Relaxed structures from a DFT study of these cases:
- the reaction BuNH2 → C4H10N* + H* (by C-H scission, with the H going to the surface's N; BuNH2 = butylamine) on bare TiN(100)
- the reaction BuNH2 → C4H10N* + H* (by C-H scission, on the surface's metal atoms; BuNH2 = butylamine) on bare TiN(100)
- butylamine adsorbed on bare TiN(100)
- the reaction BuNH2 → C4H10N* + H* (by N-H scission, with the H going to the surface's N; BuNH2 = butylamine) on bare TiN(100)

They can include metastable forms and reference structures, such as a clean host or a free molecule. Learned potentials proposed many of the starting structures, and made any amorphous part.

A slab (C4H11N53Ti52), relaxed in r2SCAN+rVV10 with the first 52 atoms held:
120
Lattice="10.77 0 0 0 10.77 0 0 0 27.5" pbc="T T F"
N 0 0 6
Ti 2.071 0.414 6
N 4.142 0.828 6
Ti 6.214 1.243 6
N 8.285 1.657 6
Ti 10.356 2.071 6
N 1.657 2.485 6
Ti 3.728 2.9 6
N 5.799 3.314 6
Ti 7.87 3.728 6
N 9.942 4.142 6
Ti 1.243 4.557 6
N 3.314 4.971 6
Ti 5.385 5.385 6
N 7.456 5.799 6
Ti 9.527 6.214 6
N 0.828 6.628 6
Ti 2.9 7.042 6
N 4.971 7.456 6
Ti 7.042 7.87 6
N 9.113 8.285 6
Ti 0.414 8.699 6
N 2.485 9.113 6
Ti 4.557 9.527 6
N 6.628 9.942 6
Ti 8.699 10.356 6
Ti 0 0 8.112
N 2.071 0.414 8.112
Ti 4.142 0.828 8.112
N 6.214 1.243 8.112
Ti 8.285 1.657 8.112
N 10.356 2.071 8.112
Ti 1.657 2.485 8.112
N 3.728 2.9 8.112
Ti 5.799 3.314 8.112
N 7.87 3.728 8.112
Ti 9.942 4.142 8.112
N 1.243 4.557 8.112
Ti 3.314 4.971 8.112
N 5.385 5.385 8.112
Ti 7.456 5.799 8.112
N 9.527 6.214 8.112
Ti 0.828 6.628 8.112
N 2.9 7.042 8.112
Ti 4.971 7.456 8.112
N 7.042 7.87 8.112
Ti 9.113 8.285 8.112
N 0.414 8.699 8.112
Ti 2.485 9.113 8.112
N 4.557 9.527 8.112
Ti 6.628 9.942 8.112
N 8.699 10.356 8.112
N 0.002 -0.001 10.237
Ti 2.073 0.397 10.239
N 4.142 0.827 10.242
Ti 6.215 1.242 10.226
N 8.286 1.656 10.241
Ti 10.357 2.071 10.228
N 1.658 2.482 10.242
Ti 3.727 2.896 10.223
N 5.799 3.314 10.24
Ti 7.871 3.728 10.226
N 9.942 4.143 10.241
Ti 1.244 4.558 10.222
N 3.313 4.974 10.243
Ti 5.383 5.384 10.226
N 7.456 5.8 10.24
Ti 9.527 6.216 10.226
N 0.829 6.628 10.241
Ti 2.896 7.061 10.239
N 4.969 7.456 10.241
Ti 7.04 7.871 10.225
N 9.117 8.285 10.238
Ti 0.433 8.701 10.237
N 2.486 9.113 10.242
Ti 4.538 9.524 10.236
N 6.625 9.94 10.243
Ti 8.704 10.354 10.227
Ti 10.766 0.002 12.234
Ti 4.147 0.837 12.232
Ti 8.283 1.658 12.238
Ti 1.656 2.488 12.235
Ti 5.8 3.316 12.235
Ti 9.941 4.141 12.236
Ti 3.315 4.965 12.236
Ti 7.459 5.799 12.234
Ti 0.826 6.619 12.232
Ti 4.976 7.45 12.231
Ti 9.11 8.282 12.233
Ti 6.633 9.942 12.234
Ti 2.47 9.123 12.333
N 2.068 0.427 12.393
N 6.215 1.245 12.393
N 10.355 2.073 12.394
N 3.73 2.901 12.395
N 7.87 3.727 12.393
N 1.242 4.555 12.393
N 5.386 5.384 12.393
N 9.527 6.211 12.395
N 2.902 7.03 12.397
N 7.041 7.869 12.391
N 0.404 8.695 12.376
N 4.572 9.531 12.389
N 8.697 10.356 12.394
N 2.67 9.058 14.625
H 0.109 10.229 14.64
H 3.678 9.192 14.661
H 8.846 8.842 14.816
H 2.508 8.087 14.876
H 0.367 7.78 14.96
H 2.304 0.209 15.33
C 0.506 9.833 15.584
C 2.019 9.958 15.596
C 9.228 8.368 15.729
H 8.85 7.345 15.762
C 10.749 8.417 15.765
H 0.104 10.482 16.369
H 8.793 8.922 16.566
H 2.391 9.76 16.609
H 0.348 8.001 16.71

A slab (C4H11N53Ti52), relaxed in r2SCAN+rVV10 with the first 52 atoms held:
120
Lattice="10.77 0 0 0 10.77 0 0 0 27.5" pbc="T T F"
N 0 0 6
Ti 2.071 0.414 6
N 4.142 0.828 6
Ti 6.214 1.243 6
N 8.285 1.657 6
Ti 10.356 2.071 6
N 1.657 2.485 6
Ti 3.728 2.9 6
N 5.799 3.314 6
Ti 7.87 3.728 6
N 9.942 4.142 6
Ti 1.243 4.557 6
N 3.314 4.971 6
Ti 5.385 5.385 6
N 7.456 5.799 6
Ti 9.527 6.214 6
N 0.828 6.628 6
Ti 2.9 7.042 6
N 4.971 7.456 6
Ti 7.042 7.87 6
N 9.113 8.285 6
Ti 0.414 8.699 6
N 2.485 9.113 6
Ti 4.557 9.527 6
N 6.628 9.942 6
Ti 8.699 10.356 6
Ti 0 0 8.112
N 2.071 0.414 8.112
Ti 4.142 0.828 8.112
N 6.214 1.243 8.112
Ti 8.285 1.657 8.112
N 10.356 2.071 8.112
Ti 1.657 2.485 8.112
N 3.728 2.9 8.112
Ti 5.799 3.314 8.112
N 7.87 3.728 8.112
Ti 9.942 4.142 8.112
N 1.243 4.557 8.112
Ti 3.314 4.971 8.112
N 5.385 5.385 8.112
Ti 7.456 5.799 8.112
N 9.527 6.214 8.112
Ti 0.828 6.628 8.112
N 2.9 7.042 8.112
Ti 4.971 7.456 8.112
N 7.042 7.87 8.112
Ti 9.113 8.285 8.112
N 0.414 8.699 8.112
Ti 2.485 9.113 8.112
N 4.557 9.527 8.112
Ti 6.628 9.942 8.112
N 8.699 10.356 8.112
N -0.001 0 10.242
Ti 2.054 0.41 10.238
N 4.139 0.828 10.244
Ti 6.218 1.238 10.228
N 8.286 1.657 10.24
Ti 10.359 2.053 10.237
N 1.657 2.484 10.24
Ti 3.73 2.899 10.225
N 5.8 3.313 10.241
Ti 7.871 3.728 10.224
N 9.943 4.139 10.243
Ti 1.242 4.554 10.222
N 3.313 4.971 10.239
Ti 5.385 5.387 10.224
N 7.457 5.801 10.241
Ti 9.528 6.217 10.224
N 0.827 6.631 10.243
Ti 2.898 7.042 10.225
N 4.97 7.458 10.239
Ti 7.042 7.876 10.231
N 9.113 8.286 10.238
Ti 0.408 8.717 10.237
N 2.484 9.113 10.242
Ti 4.558 9.529 10.226
N 6.631 9.943 10.237
Ti 8.712 10.357 10.24
Ti 4.146 0.83 12.237
Ti 8.281 1.665 12.23
Ti 1.663 2.494 12.229
Ti 5.797 3.315 12.236
Ti 9.942 4.148 12.235
Ti 3.315 4.973 12.234
Ti 7.456 5.796 12.235
Ti 0.83 6.625 12.235
Ti 4.97 7.454 12.232
Ti 9.112 8.278 12.232
Ti 2.492 9.109 12.233
Ti 6.624 9.943 12.243
Ti 10.761 10.76 12.331
N 2.082 0.418 12.397
N 6.213 1.247 12.397
N 10.354 2.084 12.394
N 3.729 2.902 12.392
N 7.87 3.73 12.393
N 1.245 4.558 12.393
N 5.385 5.385 12.393
N 9.527 6.212 12.395
N 2.902 7.041 12.393
N 7.041 7.866 12.391
N 0.419 8.687 12.393
N 4.555 9.525 12.391
N 8.688 10.355 12.377
N 0.065 0.076 14.629
H 6.496 9.088 14.645
H 0.57 0.949 14.746
H 9.021 8.924 14.734
H 8.863 0.683 14.914
H 0.688 10.108 14.947
H 6.712 0.047 15.017
C 9.61 0.088 15.45
C 6.579 9.823 15.455
C 9.092 9.454 15.694
H 5.622 9.826 15.979
H 9.825 8.906 16.296
H 9.786 0.575 16.417
C 7.728 9.433 16.38
H 7.543 8.428 16.768
H 7.752 10.098 17.251

A slab (C4H11N53Ti52), relaxed in r2SCAN+rVV10 with the first 52 atoms held:
120
Lattice="10.77 0 0 0 10.77 0 0 0 27.5" pbc="T T F"
N 0 0 6
Ti 2.071 0.414 6
N 4.142 0.828 6
Ti 6.214 1.243 6
N 8.285 1.657 6
Ti 10.356 2.071 6
N 1.657 2.485 6
Ti 3.728 2.9 6
N 5.799 3.314 6
Ti 7.87 3.728 6
N 9.942 4.142 6
Ti 1.243 4.557 6
N 3.314 4.971 6
Ti 5.385 5.385 6
N 7.456 5.799 6
Ti 9.527 6.214 6
N 0.828 6.628 6
Ti 2.9 7.042 6
N 4.971 7.456 6
Ti 7.042 7.87 6
N 9.113 8.285 6
Ti 0.414 8.699 6
N 2.485 9.113 6
Ti 4.557 9.527 6
N 6.628 9.942 6
Ti 8.699 10.356 6
Ti 0 0 8.112
N 2.071 0.414 8.112
Ti 4.142 0.828 8.112
N 6.214 1.243 8.112
Ti 8.285 1.657 8.112
N 10.356 2.071 8.112
Ti 1.657 2.485 8.112
N 3.728 2.9 8.112
Ti 5.799 3.314 8.112
N 7.87 3.728 8.112
Ti 9.942 4.142 8.112
N 1.243 4.557 8.112
Ti 3.314 4.971 8.112
N 5.385 5.385 8.112
Ti 7.456 5.799 8.112
N 9.527 6.214 8.112
Ti 0.828 6.628 8.112
N 2.9 7.042 8.112
Ti 4.971 7.456 8.112
N 7.042 7.87 8.112
Ti 9.113 8.285 8.112
N 0.414 8.699 8.112
Ti 2.485 9.113 8.112
N 4.557 9.527 8.112
Ti 6.628 9.942 8.112
N 8.699 10.356 8.112
Ti 2.073 0.413 10.225
N 4.143 0.828 10.24
Ti 6.215 1.244 10.226
N 8.286 1.653 10.244
Ti 10.355 2.069 10.221
N 1.656 2.486 10.242
Ti 3.727 2.901 10.227
N 5.799 3.315 10.241
Ti 7.869 3.73 10.222
N 9.94 4.145 10.24
Ti 1.242 4.561 10.23
N 3.313 4.972 10.241
Ti 5.381 5.386 10.225
N 7.455 5.8 10.242
Ti 9.527 6.232 10.235
N 0.828 6.629 10.23
Ti 2.893 7.042 10.227
N 4.974 7.457 10.245
Ti 7.061 7.874 10.237
N 9.113 8.284 10.242
Ti 0.397 8.693 10.238
N 2.483 9.113 10.242
Ti 4.561 9.527 10.223
N 6.63 9.941 10.242
Ti 8.702 10.337 10.24
N 0.001 10.768 10.242
Ti 0.005 0.007 12.233
Ti 4.14 0.83 12.236
Ti 8.285 1.661 12.238
Ti 1.657 2.489 12.237
Ti 5.798 3.312 12.236
Ti 9.939 4.139 12.228
Ti 3.315 4.973 12.238
Ti 7.448 5.792 12.233
Ti 0.837 6.632 12.234
Ti 4.966 7.456 12.237
Ti 2.49 9.116 12.234
Ti 6.624 9.947 12.233
Ti 9.123 8.269 12.331
N 2.073 0.417 12.394
N 6.213 1.243 12.393
N 10.357 2.073 12.393
N 3.727 2.901 12.396
N 7.869 3.727 12.395
N 1.241 4.554 12.391
N 5.383 5.384 12.394
N 9.523 6.198 12.367
N 2.902 7.044 12.397
N 7.03 7.867 12.398
N 0.427 8.706 12.385
N 4.557 9.531 12.393
N 8.698 10.365 12.402
H 0.281 6.286 14.367
N 9.105 8.315 14.639
H 8.128 8.538 14.814
H 9.634 9.151 14.873
H 2.032 4.721 15.1
H 8.879 6.345 15.282
C 0.202 6.816 15.326
H 0.834 7.71 15.268
C 9.516 7.203 15.519
H 2.815 6.109 15.859
C 2.095 5.303 16.025
C 0.723 5.859 16.39
H 0.013 5.032 16.506
H 9.345 7.459 16.573
H 2.489 4.652 16.807
H 0.761 6.372 17.357

A slab (C4H11N53Ti52), relaxed in r2SCAN+rVV10 with the first 52 atoms held:
120
Lattice="10.77 0 0 0 10.77 0 0 0 27.5" pbc="T T F"
N 0 0 6
Ti 2.071 0.414 6
N 4.142 0.828 6
Ti 6.214 1.243 6
N 8.285 1.657 6
Ti 10.356 2.071 6
N 1.657 2.485 6
Ti 3.728 2.9 6
N 5.799 3.314 6
Ti 7.87 3.728 6
N 9.942 4.142 6
Ti 1.243 4.557 6
N 3.314 4.971 6
Ti 5.385 5.385 6
N 7.456 5.799 6
Ti 9.527 6.214 6
N 0.828 6.628 6
Ti 2.9 7.042 6
N 4.971 7.456 6
Ti 7.042 7.87 6
N 9.113 8.285 6
Ti 0.414 8.699 6
N 2.485 9.113 6
Ti 4.557 9.527 6
N 6.628 9.942 6
Ti 8.699 10.356 6
Ti 0 0 8.112
N 2.071 0.414 8.112
Ti 4.142 0.828 8.112
N 6.214 1.243 8.112
Ti 8.285 1.657 8.112
N 10.356 2.071 8.112
Ti 1.657 2.485 8.112
N 3.728 2.9 8.112
Ti 5.799 3.314 8.112
N 7.87 3.728 8.112
Ti 9.942 4.142 8.112
N 1.243 4.557 8.112
Ti 3.314 4.971 8.112
N 5.385 5.385 8.112
Ti 7.456 5.799 8.112
N 9.527 6.214 8.112
Ti 0.828 6.628 8.112
N 2.9 7.042 8.112
Ti 4.971 7.456 8.112
N 7.042 7.87 8.112
Ti 9.113 8.285 8.112
N 0.414 8.699 8.112
Ti 2.485 9.113 8.112
N 4.557 9.527 8.112
Ti 6.628 9.942 8.112
N 8.699 10.356 8.112
N 0.001 0 10.234
Ti 2.073 0.397 10.237
N 4.142 0.827 10.241
Ti 6.215 1.241 10.226
N 8.285 1.657 10.24
Ti 10.356 2.069 10.229
N 1.658 2.482 10.241
Ti 3.728 2.896 10.223
N 5.799 3.313 10.24
Ti 7.87 3.728 10.226
N 9.943 4.142 10.24
Ti 1.245 4.559 10.222
N 3.313 4.974 10.243
Ti 5.385 5.384 10.226
N 7.456 5.8 10.24
Ti 9.527 6.214 10.224
N 0.828 6.628 10.242
Ti 2.896 7.06 10.24
N 4.969 7.456 10.241
Ti 7.038 7.871 10.223
N 9.116 8.285 10.241
Ti 0.433 8.703 10.236
N 2.486 9.114 10.243
Ti 4.538 9.524 10.238
N 6.624 9.94 10.244
Ti 8.703 10.357 10.226
Ti 10.764 0.003 12.231
Ti 4.149 0.835 12.232
Ti 8.284 1.659 12.237
Ti 1.657 2.489 12.231
Ti 5.8 3.316 12.236
Ti 9.941 4.141 12.235
Ti 3.314 4.967 12.237
Ti 7.459 5.798 12.235
Ti 0.824 6.62 12.232
Ti 4.977 7.45 12.233
Ti 9.11 8.28 12.231
Ti 6.634 9.941 12.236
Ti 2.473 9.118 12.335
N 2.067 0.427 12.378
N 6.215 1.244 12.394
N 10.355 2.072 12.395
N 3.729 2.9 12.396
N 7.871 3.728 12.393
N 1.242 4.555 12.393
N 5.386 5.384 12.393
N 9.526 6.211 12.393
N 2.902 7.031 12.401
N 7.043 7.868 12.393
N 0.403 8.69 12.379
N 4.57 9.531 12.395
N 8.698 10.354 12.393
H 0.171 10.027 14.529
N 2.587 9.129 14.644
H 3.594 9.041 14.749
H 2.444 0.412 14.934
H 2.184 8.263 14.992
H 8.838 0.574 15.072
H 0.336 1.634 15.291
C 2.098 10.275 15.437
C 0.582 10.287 15.516
C 0.012 0.849 15.984
C 9.261 0.83 16.049
H 0.237 9.48 16.175
H 8.857 1.799 16.35
H 2.521 10.268 16.449
H 8.905 0.082 16.763
H 0.428 1.105 16.964

A slab (C4H11N53Ti52), relaxed in r2SCAN+rVV10 with the first 52 atoms held:
120
Lattice="10.77 0 0 0 10.77 0 0 0 27.5" pbc="T T F"
N 0 0 6
Ti 2.071 0.414 6
N 4.142 0.828 6
Ti 6.214 1.243 6
N 8.285 1.657 6
Ti 10.356 2.071 6
N 1.657 2.485 6
Ti 3.728 2.9 6
N 5.799 3.314 6
Ti 7.87 3.728 6
N 9.942 4.142 6
Ti 1.243 4.557 6
N 3.314 4.971 6
Ti 5.385 5.385 6
N 7.456 5.799 6
Ti 9.527 6.214 6
N 0.828 6.628 6
Ti 2.9 7.042 6
N 4.971 7.456 6
Ti 7.042 7.87 6
N 9.113 8.285 6
Ti 0.414 8.699 6
N 2.485 9.113 6
Ti 4.557 9.527 6
N 6.628 9.942 6
Ti 8.699 10.356 6
Ti 0 0 8.112
N 2.071 0.414 8.112
Ti 4.142 0.828 8.112
N 6.214 1.243 8.112
Ti 8.285 1.657 8.112
N 10.356 2.071 8.112
Ti 1.657 2.485 8.112
N 3.728 2.9 8.112
Ti 5.799 3.314 8.112
N 7.87 3.728 8.112
Ti 9.942 4.142 8.112
N 1.243 4.557 8.112
Ti 3.314 4.971 8.112
N 5.385 5.385 8.112
Ti 7.456 5.799 8.112
N 9.527 6.214 8.112
Ti 0.828 6.628 8.112
N 2.9 7.042 8.112
Ti 4.971 7.456 8.112
N 7.042 7.87 8.112
Ti 9.113 8.285 8.112
N 0.414 8.699 8.112
Ti 2.485 9.113 8.112
N 4.557 9.527 8.112
Ti 6.628 9.942 8.112
N 8.699 10.356 8.112
N 0 -0.001 10.239
Ti 2.072 0.413 10.227
N 4.143 0.828 10.24
Ti 6.215 1.243 10.225
N 8.286 1.654 10.242
Ti 10.355 2.069 10.222
N 1.656 2.485 10.24
Ti 3.728 2.899 10.225
N 5.8 3.314 10.24
Ti 7.871 3.731 10.223
N 9.94 4.145 10.243
Ti 1.241 4.556 10.227
N 3.313 4.971 10.24
Ti 5.384 5.387 10.226
N 7.456 5.8 10.242
Ti 9.525 6.231 10.238
N 0.827 6.627 10.236
Ti 2.896 7.043 10.226
N 4.975 7.457 10.244
Ti 7.061 7.873 10.24
N 9.113 8.284 10.242
Ti 0.397 8.695 10.234
N 2.483 9.112 10.238
Ti 4.56 9.526 10.224
N 6.629 9.941 10.241
Ti 8.703 10.338 10.238
Ti 0.003 0.007 12.23
Ti 4.14 0.829 12.235
Ti 8.284 1.659 12.235
Ti 1.657 2.487 12.236
Ti 5.799 3.311 12.235
Ti 9.942 4.137 12.236
Ti 3.315 4.969 12.235
Ti 7.451 5.793 12.234
Ti 0.834 6.622 12.229
Ti 4.968 7.457 12.237
Ti 2.489 9.115 12.23
Ti 6.621 9.946 12.232
Ti 9.122 8.283 12.332
N 2.072 0.415 12.396
N 6.211 1.244 12.393
N 10.356 2.072 12.394
N 3.728 2.9 12.393
N 7.869 3.727 12.394
N 1.244 4.555 12.394
N 5.384 5.383 12.394
N 9.53 6.199 12.39
N 2.899 7.042 12.393
N 7.032 7.868 12.4
N 0.427 8.704 12.368
N 4.556 9.529 12.395
N 8.697 10.365 12.398
H 0.707 7.362 14.635
N 9.085 8.26 14.637
H 8.201 8.713 14.845
H 8.981 7.286 14.911
H 10.505 9.774 14.854
H 3.199 7.093 15.132
H 2.1 9.353 15.054
C 10.182 8.883 15.403
C 0.584 7.93 15.567
C 1.891 8.646 15.871
C 3.063 7.689 16.039
H 3.992 8.229 16.228
H 0.363 7.193 16.349
H 9.839 9.219 16.389
H 1.772 9.263 16.77
H 2.894 7.003 16.873

A slab (C4H11N53Ti52), relaxed in r2SCAN+rVV10 with the first 52 atoms held:
120
Lattice="10.77 0 0 0 10.77 0 0 0 27.5" pbc="T T F"
N 0 0 6
Ti 2.071 0.414 6
N 4.142 0.828 6
Ti 6.214 1.243 6
N 8.285 1.657 6
Ti 10.356 2.071 6
N 1.657 2.485 6
Ti 3.728 2.9 6
N 5.799 3.314 6
Ti 7.87 3.728 6
N 9.942 4.142 6
Ti 1.243 4.557 6
N 3.314 4.971 6
Ti 5.385 5.385 6
N 7.456 5.799 6
Ti 9.527 6.214 6
N 0.828 6.628 6
Ti 2.9 7.042 6
N 4.971 7.456 6
Ti 7.042 7.87 6
N 9.113 8.285 6
Ti 0.414 8.699 6
N 2.485 9.113 6
Ti 4.557 9.527 6
N 6.628 9.942 6
Ti 8.699 10.356 6
Ti 0 0 8.112
N 2.071 0.414 8.112
Ti 4.142 0.828 8.112
N 6.214 1.243 8.112
Ti 8.285 1.657 8.112
N 10.356 2.071 8.112
Ti 1.657 2.485 8.112
N 3.728 2.9 8.112
Ti 5.799 3.314 8.112
N 7.87 3.728 8.112
Ti 9.942 4.142 8.112
N 1.243 4.557 8.112
Ti 3.314 4.971 8.112
N 5.385 5.385 8.112
Ti 7.456 5.799 8.112
N 9.527 6.214 8.112
Ti 0.828 6.628 8.112
N 2.9 7.042 8.112
Ti 4.971 7.456 8.112
N 7.042 7.87 8.112
Ti 9.113 8.285 8.112
N 0.414 8.699 8.112
Ti 2.485 9.113 8.112
N 4.557 9.527 8.112
Ti 6.628 9.942 8.112
N 8.699 10.356 8.112
Ti 2.072 0.414 10.225
N 4.142 0.828 10.241
Ti 6.214 1.243 10.226
N 8.285 1.654 10.244
Ti 10.354 2.069 10.223
N 1.656 2.485 10.241
Ti 3.727 2.9 10.226
N 5.799 3.314 10.24
Ti 7.87 3.731 10.224
N 9.94 4.145 10.239
Ti 1.244 4.558 10.227
N 3.314 4.971 10.239
Ti 5.383 5.385 10.226
N 7.457 5.801 10.241
Ti 9.525 6.231 10.235
N 0.827 6.627 10.234
Ti 2.895 7.042 10.226
N 4.974 7.457 10.244
Ti 7.061 7.874 10.238
N 9.113 8.285 10.243
Ti 0.396 8.693 10.237
N 2.482 9.112 10.242
Ti 4.56 9.527 10.222
N 6.63 9.941 10.241
Ti 8.703 10.337 10.239
N 0 10.768 10.242
Ti 0.004 0.008 12.233
Ti 4.14 0.829 12.236
Ti 8.284 1.661 12.237
Ti 1.657 2.487 12.236
Ti 5.798 3.312 12.236
Ti 9.942 4.138 12.23
Ti 3.316 4.969 12.237
Ti 7.449 5.793 12.232
Ti 0.834 6.623 12.23
Ti 4.965 7.457 12.236
Ti 2.488 9.114 12.233
Ti 6.621 9.947 12.232
Ti 9.124 8.277 12.333
N 2.072 0.417 12.393
N 6.212 1.244 12.393
N 10.357 2.072 12.394
N 3.728 2.9 12.395
N 7.869 3.727 12.396
N 1.242 4.555 12.391
N 5.383 5.384 12.394
N 9.531 6.2 12.377
N 2.901 7.043 12.394
N 7.03 7.867 12.396
N 0.426 8.706 12.385
N 4.556 9.529 12.393
N 8.697 10.366 12.4
H 0.551 7.119 14.553
N 9.039 8.292 14.642
H 8.062 8.539 14.776
H 8.91 6.233 14.908
H 2.428 5.483 15.009
H 9.585 9.082 14.974
H 0.039 4.755 15.201
C 9.364 7.083 15.426
C 0.094 6.871 15.522
C 0.474 5.454 15.926
C 1.981 5.249 15.981
H 2.24 4.219 16.228
H 0.531 7.593 16.223
H 8.933 7.133 16.433
H 2.444 5.904 16.723
H 0.023 5.214 16.896

A slab (C4H11N53Ti52), relaxed in r2SCAN+rVV10 with the first 52 atoms held:
120
Lattice="10.77 0 0 0 10.77 0 0 0 27.5" pbc="T T F"
N 0 0 6
Ti 2.071 0.414 6
N 4.142 0.828 6
Ti 6.214 1.243 6
N 8.285 1.657 6
Ti 10.356 2.071 6
N 1.657 2.485 6
Ti 3.728 2.9 6
N 5.799 3.314 6
Ti 7.87 3.728 6
N 9.942 4.142 6
Ti 1.243 4.557 6
N 3.314 4.971 6
Ti 5.385 5.385 6
N 7.456 5.799 6
Ti 9.527 6.214 6
N 0.828 6.628 6
Ti 2.9 7.042 6
N 4.971 7.456 6
Ti 7.042 7.87 6
N 9.113 8.285 6
Ti 0.414 8.699 6
N 2.485 9.113 6
Ti 4.557 9.527 6
N 6.628 9.942 6
Ti 8.699 10.356 6
Ti 0 0 8.112
N 2.071 0.414 8.112
Ti 4.142 0.828 8.112
N 6.214 1.243 8.112
Ti 8.285 1.657 8.112
N 10.356 2.071 8.112
Ti 1.657 2.485 8.112
N 3.728 2.9 8.112
Ti 5.799 3.314 8.112
N 7.87 3.728 8.112
Ti 9.942 4.142 8.112
N 1.243 4.557 8.112
Ti 3.314 4.971 8.112
N 5.385 5.385 8.112
Ti 7.456 5.799 8.112
N 9.527 6.214 8.112
Ti 0.828 6.628 8.112
N 2.9 7.042 8.112
Ti 4.971 7.456 8.112
N 7.042 7.87 8.112
Ti 9.113 8.285 8.112
N 0.414 8.699 8.112
Ti 2.485 9.113 8.112
N 4.557 9.527 8.112
Ti 6.628 9.942 8.112
N 8.699 10.356 8.112
Ti 2.05 0.392 10.239
N 4.139 0.826 10.237
Ti 6.218 1.241 10.215
N 8.286 1.656 10.238
Ti 10.358 2.054 10.221
N 1.659 2.484 10.238
Ti 3.732 2.896 10.213
N 5.8 3.312 10.234
Ti 7.868 3.727 10.217
N 9.942 4.138 10.235
Ti 1.244 4.561 10.225
N 3.313 4.974 10.238
Ti 5.384 5.381 10.217
N 7.455 5.797 10.235
Ti 9.528 6.221 10.228
N 0.825 6.633 10.24
Ti 2.887 7.063 10.239
N 4.969 7.455 10.238
Ti 7.044 7.871 10.227
N 9.115 8.287 10.239
Ti 0.421 8.723 10.242
N 2.482 9.113 10.248
Ti 4.535 9.523 10.236
N 6.629 9.941 10.239
Ti 8.733 10.358 10.236
N 0.003 0.003 10.261
Ti 4.153 0.851 12.225
Ti 8.26 1.659 12.232
Ti 1.676 2.514 12.229
Ti 5.799 3.312 12.23
Ti 9.93 4.124 12.227
Ti 3.331 4.965 12.231
Ti 7.453 5.776 12.23
Ti 0.835 6.526 12.227
Ti 4.994 7.442 12.233
Ti 9.011 8.255 12.229
Ti 6.606 9.949 12.23
N 2.083 0.434 12.344
Ti 2.59 9.127 12.325
Ti 10.757 0.127 12.405
N 6.217 1.248 12.39
N 10.351 2.084 12.4
N 3.736 2.902 12.391
N 7.864 3.725 12.387
N 1.247 4.548 12.405
N 5.386 5.378 12.388
N 9.521 6.204 12.391
N 2.903 7.027 12.395
N 7.031 7.862 12.407
N 0.403 8.634 12.414
N 4.571 9.535 12.415
N 8.694 10.349 12.369
H 0.358 9.041 13.368
N 2.336 9.211 14.593
H 9.691 8.705 14.733
C 0.177 10.531 14.685
H 2.184 0.487 14.937
H 10.651 0.785 14.949
H 1.908 8.342 14.906
H 8.196 10.746 14.903
H 3.281 9.189 14.969
C 1.599 10.372 15.195
C 9.952 9.579 15.367
C 8.651 10.262 15.772
H 7.927 9.554 16.183
H 10.402 9.124 16.265
H 1.626 10.26 16.293
H 8.842 0.262 16.522
